Relaxed structures from a DFT study of randomly placed P atoms on Cu sites in Cu (Fm-3m); 2.9 per 100 lattice sites

They can include metastable forms, forms that only their symmetry keeps from distorting, and reference structures, such as a clean host or a free molecule. Many lattices were held, and may come from another functional. Learned potentials proposed many of the starting structures, and made any amorphous part.

A periodic cell (202 Cu and 6 P atoms), relaxed in PBEsol with the lattice free:
208
Lattice="3.5709 -8.9273 8.8934 3.5656 -7.1473 -10.6756 12.4949 5.3604 0.0052" pbc="T T T"
Cu 5.414 -7.157 -8.932
Cu 10.672 -5.362 -8.87
Cu 7.147 -5.281 -8.873
Cu 12.487 -3.575 -8.886
Cu 16.06 -3.564 -8.914
Cu 8.938 -3.537 -8.885
Cu 14.272 -1.76 -8.896
Cu 5.35 -8.937 -7.123
Cu 8.928 -8.928 -7.121
Cu 3.587 -7.151 -7.141
Cu 7.139 -7.156 -7.102
Cu 10.692 -7.148 -7.135
Cu 5.36 -5.366 -7.122
Cu 8.914 -5.36 -7.109
Cu 12.494 -5.36 -7.117
Cu 16.057 -5.357 -7.13
Cu 7.143 -3.55 -7.102
Cu 10.708 -3.57 -7.105
Cu 14.28 -3.574 -7.125
Cu 12.495 -1.785 -7.109
Cu 14.278 -0.001 -7.138
Cu 3.566 -5.371 -5.35
Cu 5.34 -10.721 -5.343
Cu 8.925 -10.714 -5.337
Cu 7.136 -8.934 -5.307
Cu 10.702 -8.932 -5.346
Cu 5.354 -7.149 -5.338
Cu 8.928 -7.148 -5.335
Cu 12.484 -7.144 -5.348
Cu 16.057 -7.146 -5.341
Cu 7.144 -5.365 -5.345
Cu 10.712 -5.358 -5.344
Cu 14.28 -5.367 -5.319
Cu 5.352 -3.583 -5.341
Cu 8.926 -3.566 -5.331
Cu 12.498 -3.573 -5.337
Cu 16.062 -3.576 -5.347
Cu 7.129 -1.778 -5.315
Cu 10.707 -1.782 -5.327
Cu 14.284 -1.797 -5.349
Cu 12.499 -0.004 -5.327
Cu 8.901 -12.468 -3.567
Cu 7.123 -10.708 -3.562
Cu 10.714 -10.705 -3.564
Cu 14.286 -10.667 -3.568
Cu 5.338 -8.927 -3.561
Cu 8.93 -8.934 -3.555
Cu 12.487 -8.918 -3.565
Cu 16.07 -8.917 -3.558
Cu 3.559 -7.152 -3.569
Cu 7.15 -7.149 -3.558
Cu 10.705 -7.144 -3.558
Cu 14.273 -7.147 -3.556
Cu 17.849 -7.142 -3.56
Cu 5.381 -5.375 -3.563
Cu 8.929 -5.355 -3.563
Cu 12.483 -5.365 -3.557
Cu 16.065 -5.367 -3.551
Cu 3.55 -3.629 -3.589
Cu 7.142 -3.583 -3.56
Cu 10.71 -3.565 -3.556
Cu 14.278 -3.603 -3.558
Cu 5.343 -1.798 -3.554
Cu 12.497 -1.79 -3.56
Cu 10.683 -0.001 -3.558
P 14.266 -0.029 -3.567
Cu 12.509 1.785 -3.56
Cu 8.91 -1.786 -3.545
Cu 7.111 0 -3.51
P 3.549 -1.975 -1.919
Cu 8.879 -14.224 -1.777
Cu 7.123 -12.483 -1.779
Cu 14.298 -12.47 -1.775
Cu 10.714 -12.444 -1.783
Cu 5.348 -10.71 -1.778
Cu 8.918 -10.703 -1.778
Cu 12.506 -10.694 -1.775
Cu 16.068 -10.703 -1.777
Cu 7.136 -8.931 -1.781
Cu 10.712 -8.928 -1.774
Cu 14.28 -8.918 -1.774
Cu 17.855 -8.921 -1.777
Cu 5.357 -7.159 -1.786
Cu 8.924 -7.145 -1.778
Cu 12.49 -7.144 -1.774
Cu 16.067 -7.14 -1.775
Cu 3.556 -5.414 -1.784
Cu 7.145 -5.364 -1.777
Cu 10.706 -5.364 -1.777
Cu 14.273 -5.365 -1.774
Cu 1.769 -3.597 -1.769
Cu 5.352 -3.606 -1.779
Cu 8.924 -3.58 -1.776
Cu 12.487 -3.577 -1.782
Cu 16.059 -3.576 -1.776
Cu 7.133 -1.816 -1.757
Cu 10.708 -1.781 -1.777
Cu 14.268 -1.806 -1.777
Cu 8.93 0.003 -1.769
Cu 12.5 -0.012 -1.779
Cu 10.743 1.784 -1.8
Cu 12.494 3.583 -1.754
Cu 5.27 -0.028 -1.742
Cu 7.15 -14.286 -0.003
Cu 8.916 -12.467 0.008
Cu 7.133 -10.704 0.008
Cu 10.713 -10.702 0.009
Cu 14.291 -10.705 0.01
Cu 5.352 -8.931 0.006
Cu 8.926 -8.928 0.002
Cu 12.5 -8.926 0.009
Cu 16.058 -8.916 0
Cu 3.564 -7.165 -0.002
Cu 7.141 -7.153 -0.002
Cu 10.71 -7.142 0.004
Cu 14.277 -7.139 0.009
Cu 17.847 -7.136 0.005
Cu 5.356 -5.386 -0.004
Cu 8.919 -5.362 0.003
Cu 12.492 -5.359 0.003
Cu 16.058 -5.355 0.005
Cu 3.571 -3.631 -0.008
Cu 7.123 -3.575 0.005
Cu 10.704 -3.584 0
Cu 14.271 -3.573 0.001
Cu 1.888 -1.778 0
Cu 5.252 -1.783 -0.001
Cu 8.937 -1.79 -0.001
Cu 12.484 -1.795 0.005
Cu 7.137 -0.007 -0.016
Cu 10.715 0.008 0
Cu 14.271 -0.025 0.037
P 3.562 0.371 -0.007
Cu 8.915 1.789 0
Cu 12.517 1.794 0.013
Cu 5.407 1.856 -0.027
Cu 10.692 3.563 0.009
Cu 12.488 5.348 0.008
Cu 7.145 -1.767 1.746
Cu 5.297 -0.002 1.736
Cu 7.139 -12.507 1.774
Cu 5.343 -10.717 1.777
Cu 8.928 -10.705 1.785
Cu 12.496 -10.7 1.797
Cu 7.144 -8.927 1.783
Cu 10.709 -8.926 1.78
Cu 14.282 -8.927 1.794
Cu 5.363 -7.157 1.786
Cu 8.921 -7.14 1.778
Cu 12.497 -7.14 1.785
Cu 16.056 -7.144 1.787
Cu 3.578 -5.41 1.787
Cu 7.136 -5.365 1.784
Cu 10.707 -5.356 1.78
Cu 14.28 -5.355 1.786
Cu 1.815 -3.588 1.781
Cu 5.357 -3.59 1.77
Cu 8.914 -3.578 1.777
Cu 12.494 -3.584 1.787
Cu 16.059 -3.568 1.786
Cu 10.709 -1.817 1.784
Cu 14.264 -1.8 1.791
Cu 8.931 0.013 1.769
Cu 12.484 -0.001 1.786
P 10.718 1.796 1.766
P 3.587 -1.943 1.923
Cu 7.134 -10.724 3.526
Cu 10.704 -7.143 3.54
Cu 17.846 -7.143 3.544
Cu 7.137 -3.562 3.543
Cu 8.919 -1.775 3.542
Cu 5.353 -8.929 3.553
Cu 8.929 -8.927 3.564
Cu 12.476 -8.924 3.573
Cu 3.566 -7.15 3.567
Cu 7.151 -7.142 3.572
Cu 14.275 -7.142 3.573
Cu 5.363 -5.366 3.565
Cu 8.928 -5.356 3.562
Cu 12.495 -5.357 3.567
Cu 16.068 -5.355 3.569
Cu 3.579 -3.608 3.591
Cu 10.707 -3.577 3.562
Cu 14.286 -3.573 3.571
Cu 12.491 -1.79 3.563
Cu 10.705 0.005 3.55
Cu 14.268 -0.009 3.562
Cu 5.358 -10.688 5.339
Cu 7.145 -8.923 5.317
Cu 5.351 -7.144 5.338
Cu 12.477 -7.141 5.341
Cu 3.563 -5.363 5.337
Cu 14.284 -5.359 5.345
Cu 7.148 -5.337 5.328
Cu 10.712 -5.35 5.339
Cu 8.928 -3.551 5.322
Cu 12.495 -3.569 5.34
Cu 10.709 -1.768 5.324
Cu 14.283 -1.791 5.348
Cu 8.934 -7.139 5.359
Cu 16.078 -3.569 5.361
Cu 3.574 -7.148 7.116
Cu 7.117 -7.057 7.085
P 10.722 -7.133 7.119
Cu 12.496 -5.352 7.118
Cu 8.947 -5.306 7.106
Cu 14.274 -3.574 7.127
Cu 5.41 -8.928 7.152

A periodic cell (202 Cu and 6 P atoms), relaxed in PBEsol with the lattice free:
208
Lattice="3.5598 -7.1349 -10.7078 -10.6876 3.5648 -7.1394 7.1255 10.7016 -3.5667" pbc="T T T"
Cu -1.764 3.548 -19.634
Cu -0.006 5.349 -19.632
Cu -1.763 1.78 -17.856
Cu 0.011 3.551 -17.857
Cu 1.785 5.342 -17.862
Cu -0.005 7.129 -17.855
Cu -5.336 -1.794 -17.843
Cu -3.566 0.005 -17.842
Cu -3.558 3.565 -17.85
Cu -1.778 5.338 -17.849
Cu 5.324 5.338 -17.805
Cu -5.342 -3.571 -16.06
Cu -7.125 -1.786 -16.062
Cu -3.562 -1.79 -16.065
Cu -5.346 0.001 -16.069
Cu -1.776 0.001 -16.061
Cu -3.554 1.79 -16.071
Cu -1.779 3.568 -16.065
Cu 1.775 3.562 -16.051
Cu 5.338 3.556 -16.051
Cu -3.559 5.347 -16.067
Cu 0.008 5.344 -16.072
Cu -1.775 7.128 -16.071
Cu 1.784 7.13 -16.091
Cu 0.008 8.919 -16.077
Cu 1.765 -0.011 -16.007
Cu -0.009 1.785 -16.045
Cu 3.558 1.776 -16.043
Cu 3.547 5.338 -16.05
Cu -3.56 -3.57 -14.278
Cu -0.015 -3.583 -14.27
Cu -5.341 -1.78 -14.285
Cu -1.792 -1.789 -14.267
Cu 1.777 -1.802 -14.264
Cu -7.12 0.006 -14.282
Cu -3.559 0 -14.308
Cu -0.02 -0.009 -14.256
Cu 3.567 -0.001 -14.261
Cu -5.338 1.787 -14.285
Cu -1.783 1.784 -14.271
Cu 1.771 1.783 -14.264
Cu 5.344 1.782 -14.266
Cu -3.554 3.573 -14.28
Cu -0.004 3.572 -14.269
Cu 3.558 3.566 -14.267
Cu 7.123 3.559 -14.273
Cu 10.672 3.574 -14.272
Cu 1.767 5.34 -14.266
Cu 5.34 5.343 -14.271
Cu -5.335 5.351 -14.288
Cu -1.773 5.358 -14.281
Cu -3.57 7.136 -14.297
Cu 0.009 7.139 -14.297
Cu 3.546 7.106 -14.265
Cu -1.783 8.919 -14.322
Cu 1.784 8.929 -14.287
Cu -0.005 -5.356 -12.485
Cu -1.797 -3.568 -12.473
Cu 1.778 -3.575 -12.492
Cu -3.571 -1.789 -12.492
Cu -0.01 -1.79 -12.486
Cu 3.564 -1.795 -12.495
Cu 7.117 -1.78 -12.483
Cu -5.336 0.005 -12.508
Cu -1.798 -0.007 -12.485
Cu 1.783 -0.008 -12.496
Cu 5.344 -0.002 -12.487
Cu -7.125 1.796 -12.509
Cu -3.556 1.789 -12.509
Cu -0.012 1.773 -12.484
Cu 3.565 1.782 -12.489
Cu 7.13 1.778 -12.488
Cu 1.772 3.547 -12.485
Cu -5.332 3.574 -12.507
Cu -1.777 3.574 -12.486
Cu 5.342 3.567 -12.488
Cu 8.902 3.564 -12.49
Cu 3.553 5.343 -12.484
Cu 7.127 5.343 -12.488
Cu -3.553 5.366 -12.493
Cu -0.01 5.375 -12.482
Cu -5.321 7.14 -12.482
P 1.769 7.148 -12.498
Cu 5.367 7.132 -12.495
Cu -1.807 7.153 -12.521
Cu -3.57 8.926 -12.503
Cu 0.019 8.918 -12.513
Cu 3.559 8.91 -12.488
Cu -1.778 10.742 -12.532
P -1.765 9.064 -10.877
Cu 1.769 -5.347 -10.698
Cu -0.002 -3.562 -10.708
Cu 3.563 -3.57 -10.703
Cu -1.791 -1.782 -10.699
Cu 1.786 -1.79 -10.708
Cu 5.341 -1.782 -10.707
Cu -7.142 0.011 -10.731
P -3.577 -0.002 -10.684
Cu 0.02 -0.008 -10.712
Cu 3.563 -0.006 -10.711
Cu -8.911 1.802 -10.723
Cu -5.335 1.792 -10.748
Cu -1.796 1.776 -10.712
Cu 1.792 1.775 -10.711
Cu 5.341 1.783 -10.707
Cu -7.114 3.576 -10.721
Cu -3.562 3.591 -10.708
Cu 0.001 3.565 -10.713
Cu 3.553 3.576 -10.71
Cu 7.128 3.559 -10.705
Cu -1.777 5.338 -10.695
Cu 5.345 5.345 -10.712
Cu -5.327 5.365 -10.703
Cu 1.757 5.383 -10.707
Cu 8.906 5.352 -10.707
Cu -3.512 7.146 -10.685
Cu 3.581 7.125 -10.711
Cu 7.125 7.134 -10.709
Cu -0.088 7.157 -10.672
Cu -5.356 8.909 -10.7
Cu 1.79 8.862 -10.706
Cu -3.568 10.705 -10.714
Cu 0.022 10.715 -10.724
Cu -1.806 12.523 -10.718
Cu 0.008 1.774 -8.954
Cu 1.781 -3.567 -8.919
Cu 0.001 -1.778 -8.921
Cu 3.563 -1.781 -8.923
Cu -5.338 0.026 -8.931
Cu -1.787 0.001 -8.917
Cu 1.791 -0.001 -8.921
Cu 5.345 0.001 -8.927
Cu -7.121 1.803 -8.944
Cu -3.565 1.783 -8.917
Cu 3.558 1.788 -8.924
Cu -1.78 3.523 -8.91
Cu -8.908 3.576 -8.935
Cu -5.338 3.57 -8.926
Cu 1.779 3.573 -8.924
Cu 5.34 3.566 -8.932
Cu -7.124 5.349 -8.928
Cu -3.569 5.341 -8.908
Cu 0.004 5.338 -8.91
Cu 3.56 5.352 -8.928
Cu 7.117 5.352 -8.934
Cu -5.356 7.149 -8.928
Cu 1.793 7.135 -8.892
Cu 5.337 7.13 -8.926
Cu -3.487 8.894 -8.942
Cu -0.064 8.899 -8.935
Cu 3.567 8.916 -8.917
Cu -1.771 10.723 -8.946
Cu 1.75 10.663 -8.912
Cu 0.011 12.483 -8.929
P -1.796 6.967 -8.753
Cu -1.788 -1.777 -7.14
Cu 1.78 -1.778 -7.142
Cu -3.574 -0.003 -7.108
Cu 0.005 -0.004 -7.143
Cu 3.562 0.009 -7.142
P -5.35 1.783 -7.15
Cu -1.754 1.774 -7.124
Cu 1.782 1.786 -7.142
Cu -3.573 3.545 -7.123
Cu -7.118 3.568 -7.144
Cu 0.014 3.56 -7.125
Cu 3.568 3.567 -7.137
Cu -1.785 5.299 -7.089
Cu 1.787 5.343 -7.123
Cu 5.34 5.348 -7.14
Cu -5.346 5.373 -7.136
Cu -3.565 7.136 -7.116
Cu -0.002 7.13 -7.114
Cu 3.567 7.134 -7.129
Cu 7.119 7.136 -7.149
Cu -1.782 8.908 -7.104
Cu 1.765 8.915 -7.135
Cu 5.342 8.923 -7.141
Cu -0.015 10.686 -7.135
Cu 3.554 10.695 -7.137
Cu 1.779 -3.56 -5.37
Cu -0.007 -1.8 -5.36
Cu 1.78 0.011 -5.36
Cu 3.598 1.791 -5.357
Cu 1.785 7.134 -5.35
Cu 5.339 7.137 -5.354
Cu 3.559 8.916 -5.352
Cu 7.117 8.931 -5.367
Cu 5.339 10.703 -5.354
Cu -1.78 0.01 -5.348
Cu -3.616 1.768 -5.345
P 0.014 1.785 -5.346
Cu -1.788 3.545 -5.34
Cu -5.354 3.568 -5.345
Cu 1.788 3.558 -5.348
Cu -3.57 5.333 -5.336
Cu 3.563 5.343 -5.349
Cu 0.002 5.363 -5.331
Cu -0.006 0.009 -3.574
Cu -1.795 1.78 -3.566
Cu 1.782 1.779 -3.57
Cu 0.001 3.554 -3.566
Cu 3.557 3.563 -3.57
Cu 1.785 5.346 -3.566
Cu 3.562 7.131 -3.566
Cu 5.345 8.914 -3.57
Cu -0.004 1.783 -1.758
Cu 1.783 3.56 -1.783

A periodic cell (202 Cu and 6 P atoms), relaxed in PBEsol with the lattice free:
208
Lattice="-0.0086 7.0958 10.6692 -0.0022 -10.6473 7.1151 14.3541 -0.0033 -0.0091" pbc="T T T"
Cu 0.01 -0.004 0.01
P 3.729 -1.768 1.61
Cu 7.214 -1.778 1.76
Cu 10.748 -1.771 1.77
Cu 14.333 -1.773 1.773
Cu 1.808 -0.077 1.803
Cu 5.392 0.005 1.764
Cu 8.97 0.006 1.768
Cu 12.558 -0.013 1.785
Cu 5.361 -5.309 3.55
Cu 7.178 -3.559 3.549
Cu 3.573 -3.479 3.532
Cu 5.416 -1.776 3.542
Cu 3.58 -0.07 3.534
Cu 7.175 0.002 3.549
Cu 1.801 1.755 3.545
Cu 5.363 1.758 3.55
Cu 1.798 -5.311 3.554
Cu 8.976 -5.326 3.553
Cu 10.76 -3.564 3.552
Cu 14.341 -3.554 3.553
Cu 8.948 -1.781 3.555
P 12.477 -1.778 3.551
Cu 10.753 0.005 3.554
Cu 14.341 -0.005 3.557
Cu 8.97 1.769 3.551
Cu 12.562 1.798 3.55
P 1.704 -1.77 3.724
Cu 1.791 -7.112 5.334
Cu 5.372 -7.092 5.328
Cu 8.973 -7.093 5.329
Cu 3.577 -5.308 5.314
Cu 7.169 -5.324 5.333
Cu 10.772 -5.329 5.333
Cu 14.345 -5.339 5.325
Cu 8.965 -3.555 5.334
Cu 12.556 -3.56 5.323
Cu 1.778 -3.542 5.346
Cu 5.37 -3.542 5.324
Cu 7.17 -1.778 5.332
Cu 10.761 -1.783 5.332
Cu 1.778 -0.008 5.348
Cu 5.372 -0.014 5.324
Cu 8.965 -0.005 5.33
Cu 12.553 -0.007 5.325
Cu 3.58 1.747 5.317
Cu 7.169 1.764 5.331
Cu 10.764 1.771 5.33
Cu 14.348 1.77 5.328
Cu 1.79 3.539 5.331
Cu 5.374 3.538 5.324
Cu 8.966 3.539 5.33
Cu 12.563 -7.113 5.362
Cu 3.579 -1.774 5.368
Cu 14.315 -1.784 5.373
Cu 5.378 -8.871 7.1
Cu 8.968 -8.869 7.104
Cu 12.561 -8.889 7.121
Cu 0.007 -7.108 7.128
Cu 3.58 -7.098 7.106
Cu 7.169 -7.1 7.107
Cu 10.762 -7.103 7.115
Cu 1.792 -5.333 7.08
Cu 5.373 -5.324 7.109
Cu 8.965 -5.33 7.107
Cu 12.554 -5.323 7.116
Cu 3.581 -3.557 7.118
Cu 7.166 -3.554 7.107
Cu 10.76 -3.555 7.109
Cu 14.344 -3.565 7.119
Cu 5.376 -1.775 7.112
Cu 8.971 -1.78 7.107
Cu 12.544 -1.781 7.139
Cu 3.576 0.003 7.122
Cu 7.175 -0.006 7.106
Cu 10.758 -0.006 7.103
Cu 14.342 0.003 7.116
Cu 1.789 1.774 7.105
Cu 5.38 1.762 7.103
Cu 8.969 1.77 7.11
Cu 12.547 1.768 7.104
Cu -0.006 3.542 7.118
Cu 3.585 3.533 7.094
Cu 7.171 3.543 7.101
Cu 10.765 3.543 7.11
Cu 1.798 -8.883 7.157
Cu 1.781 -1.776 7.166
Cu 3.589 5.323 8.85
Cu 0.009 -8.889 8.907
Cu 3.578 -8.861 8.904
Cu 7.167 -8.872 8.884
Cu 10.765 -8.876 8.888
Cu 1.793 -7.083 8.897
Cu 5.371 -7.101 8.888
Cu 8.962 -7.105 8.887
Cu 12.563 -7.1 8.879
Cu -0.006 -5.327 8.893
Cu 3.588 -5.331 8.891
Cu 7.173 -5.33 8.885
Cu 10.751 -5.328 8.885
Cu 1.79 -3.57 8.893
Cu 5.373 -3.555 8.893
Cu 8.962 -3.553 8.883
Cu 12.551 -3.556 8.902
Cu 3.583 -1.779 8.893
Cu 7.172 -1.777 8.885
Cu 10.76 -1.777 8.896
Cu 14.342 -1.779 8.895
Cu 1.779 0.025 8.899
Cu 5.375 -0.003 8.885
Cu 8.972 -0.006 8.888
Cu 12.553 0.001 8.876
Cu 3.588 1.779 8.89
Cu 7.178 1.764 8.879
Cu 10.763 1.767 8.893
Cu 14.342 1.779 8.891
Cu 1.79 3.532 8.889
Cu 5.381 3.54 8.87
Cu 8.969 3.541 8.879
Cu 12.558 3.538 8.891
Cu -0.002 5.326 8.892
Cu 7.179 5.32 8.866
Cu 10.762 5.318 8.875
Cu 1.785 -1.75 10.644
Cu 1.795 5.322 10.631
Cu 5.416 5.321 10.619
Cu 12.548 5.326 10.637
Cu 0.001 -7.096 10.672
Cu 3.582 -7.092 10.679
Cu 7.17 -7.112 10.667
Cu 10.755 -7.103 10.662
P 1.788 -5.316 10.673
Cu 5.4 -5.325 10.666
Cu 8.961 -5.328 10.666
Cu 12.532 -5.335 10.662
Cu -0.001 -3.556 10.675
Cu 3.575 -3.554 10.67
Cu 10.755 -3.552 10.668
Cu 7.175 -3.547 10.665
Cu 5.372 -1.778 10.667
Cu 8.967 -1.771 10.666
Cu 12.559 -1.779 10.672
Cu -0.007 0.018 10.678
Cu 3.582 0.01 10.665
Cu 7.161 -0.003 10.66
Cu 10.769 0.001 10.67
Cu 1.788 1.79 10.694
Cu 5.378 1.779 10.659
Cu 8.969 1.764 10.663
Cu 12.561 1.782 10.681
Cu 3.582 3.547 10.659
Cu 7.183 3.538 10.652
Cu 10.765 3.542 10.666
Cu -0.002 3.563 10.681
Cu 8.973 5.316 10.653
Cu 10.76 7.093 10.661
Cu 12.556 -7.096 12.445
Cu 7.174 -5.327 12.443
Cu 10.754 -5.332 12.446
Cu 5.376 -3.552 12.443
Cu 12.553 -3.581 12.444
Cu 1.786 -3.542 12.448
Cu 8.967 -3.549 12.44
Cu -0.006 -1.782 12.444
Cu 3.587 -1.777 12.434
Cu 7.168 -1.776 12.44
Cu 10.757 -1.775 12.438
Cu 5.369 0.003 12.444
Cu 8.94 0.002 12.44
P 12.585 -0.014 12.442
Cu 7.16 1.776 12.437
Cu 10.766 1.768 12.442
Cu 5.383 3.548 12.436
Cu 8.972 3.535 12.439
Cu 0.001 -5.328 12.453
Cu 3.575 -5.32 12.451
Cu 1.808 -0.008 12.452
Cu 0.005 1.797 12.459
Cu 3.573 1.771 12.456
Cu 1.795 3.62 12.468
Cu 12.549 3.579 12.454
Cu 1.786 -5.348 14.248
Cu 5.373 -5.325 14.21
Cu 8.967 -5.327 14.216
Cu 12.561 -5.332 14.225
Cu -0.004 -3.549 14.226
Cu 3.574 -3.539 14.212
Cu 7.178 -3.55 14.215
Cu 10.758 -3.549 14.219
P 1.767 -1.782 14.229
Cu 5.398 -1.774 14.22
Cu 8.963 -1.772 14.214
Cu 12.53 -1.767 14.211
Cu 0.002 -0.017 14.228
Cu 3.581 -0.016 14.227
Cu 7.162 0.012 14.22
Cu 10.748 -0.007 14.224
Cu 12.557 1.726 14.212
Cu 1.786 -3.537 15.998
Cu 5.376 -3.543 15.982
Cu 8.965 -3.549 15.997
Cu 12.558 -3.544 15.987
Cu 3.578 -1.778 16.005
Cu 7.175 -1.766 15.991
Cu 10.756 -1.778 16.001
Cu 14.342 -1.781 16.009
Cu 3.577 -3.544 17.772
Cu 7.174 -3.546 17.768
